Relaxed surfaces of PtNi9 (P4/nmm)

Miller indices refer to the conventional cell with roughly a = 2.5 Å, c = 35.2 Å. A slab's termination, or an adsorbate's site, needn't be the most stable one. Unless it was free, the lattice is the bulk crystal's, which may come from another functional.

A (001) slab (36 Ni and 4 Pt atoms, net moment 28.7 μB), relaxed in r2SCAN:
40
Lattice="2.5385 0 0 0 5.0769 0 0 0 51.0199" pbc="T T F"
Pt 0.635 4.443 9.115
Pt 1.904 1.905 9.338
Ni 0.635 0.653 11.265
Ni 0.635 3.156 11.266
Ni 1.904 4.443 12.921
Ni 1.904 1.905 12.98
Ni 0.635 0.626 14.631
Ni 0.635 3.183 14.631
Ni 1.904 1.905 16.3
Ni 1.904 4.443 16.306
Ni 0.635 0.637 17.977
Ni 0.635 3.172 17.977
Ni 1.904 1.904 19.652
Ni 1.904 4.443 19.651
Ni 0.635 0.635 21.325
Ni 0.635 3.174 21.325
Ni 1.904 1.904 22.999
Ni 1.904 4.443 22.999
Ni 0.635 0.635 24.673
Ni 0.635 3.173 24.673
Ni 1.904 1.904 26.347
Ni 1.904 4.442 26.347
Ni 0.635 0.634 28.021
Ni 0.635 3.173 28.021
Ni 1.904 1.903 29.695
Ni 1.904 4.442 29.694
Ni 0.635 0.634 31.368
Ni 0.635 3.172 31.369
Ni 1.904 1.902 33.043
Ni 1.904 4.443 33.043
Ni 0.635 0.634 34.72
Ni 0.635 3.172 34.714
Ni 1.904 1.913 36.389
Ni 1.904 4.432 36.389
Ni 0.635 0.634 38.04
Ni 0.635 3.172 38.099
Ni 1.904 1.885 39.755
Ni 1.904 4.459 39.754
Pt 0.635 0.634 41.682
Pt 1.904 3.173 41.905

A (001) slab with Ni12 beyond the crystal's formula (66 Ni and 6 Pt atoms, net moment 51.4 μB), relaxed in r2SCAN:
72
Lattice="3.5899 0 0 0 3.5899 0 0 0 73.9058" pbc="T T F"
Pt 0.897 1.795 7
Ni 2.692 0 7.1
Ni 0.897 0 8.801
Ni 2.692 1.795 8.801
Ni 2.692 0 10.49
Ni 0.897 1.795 10.485
Ni 0.897 0 12.167
Ni 2.692 1.795 12.167
Ni 2.692 0 13.838
Ni 0.897 1.795 13.84
Ni 0.897 0 15.512
Ni 2.692 1.795 15.512
Ni 2.692 0 17.187
Ni 0.897 1.795 17.186
Ni 0.897 0 18.86
Ni 2.692 1.795 18.86
Ni 2.692 0 20.533
Ni 0.897 1.795 20.533
Ni 0.897 0 22.207
Ni 2.692 1.795 22.207
Ni 2.692 0 23.88
Ni 0.897 1.795 23.88
Ni 0.897 0 25.553
Ni 2.692 1.795 25.553
Ni 2.692 0 27.225
Ni 0.897 1.795 27.225
Ni 0.897 0 28.896
Ni 2.692 1.795 28.896
Ni 2.692 0 30.569
Ni 0.897 1.795 30.569
Ni 0.897 0 32.247
Ni 2.692 1.795 32.247
Ni 2.692 0 33.917
Ni 0.897 1.795 33.917
Pt 0.897 0 35.83
Pt 2.692 1.795 35.83
Pt 2.692 0 38.075
Pt 0.897 1.795 38.075
Ni 0.897 0 39.989
Ni 2.692 1.795 39.989
Ni 2.692 0 41.659
Ni 0.897 1.795 41.659
Ni 0.897 0 43.337
Ni 2.692 1.795 43.337
Ni 2.692 0 45.009
Ni 0.897 1.795 45.009
Ni 0.897 0 46.681
Ni 2.692 1.795 46.681
Ni 2.692 0 48.353
Ni 0.897 1.795 48.353
Ni 0.897 0 50.026
Ni 2.692 1.795 50.026
Ni 2.692 0 51.699
Ni 0.897 1.795 51.699
Ni 0.897 0 53.372
Ni 2.692 1.795 53.372
Ni 2.692 0 55.046
Ni 0.897 1.795 55.046
Ni 0.897 0 56.719
Ni 2.692 1.795 56.719
Ni 2.692 0 58.394
Ni 0.897 1.795 58.394
Ni 0.897 0 60.066
Ni 2.692 1.795 60.068
Ni 2.692 0 61.739
Ni 0.897 1.795 61.739
Ni 0.897 0 63.421
Ni 2.692 1.795 63.416
Ni 2.692 0 65.105
Ni 0.897 1.795 65.105
Ni 2.692 1.795 66.806
Pt 0.897 0 66.906
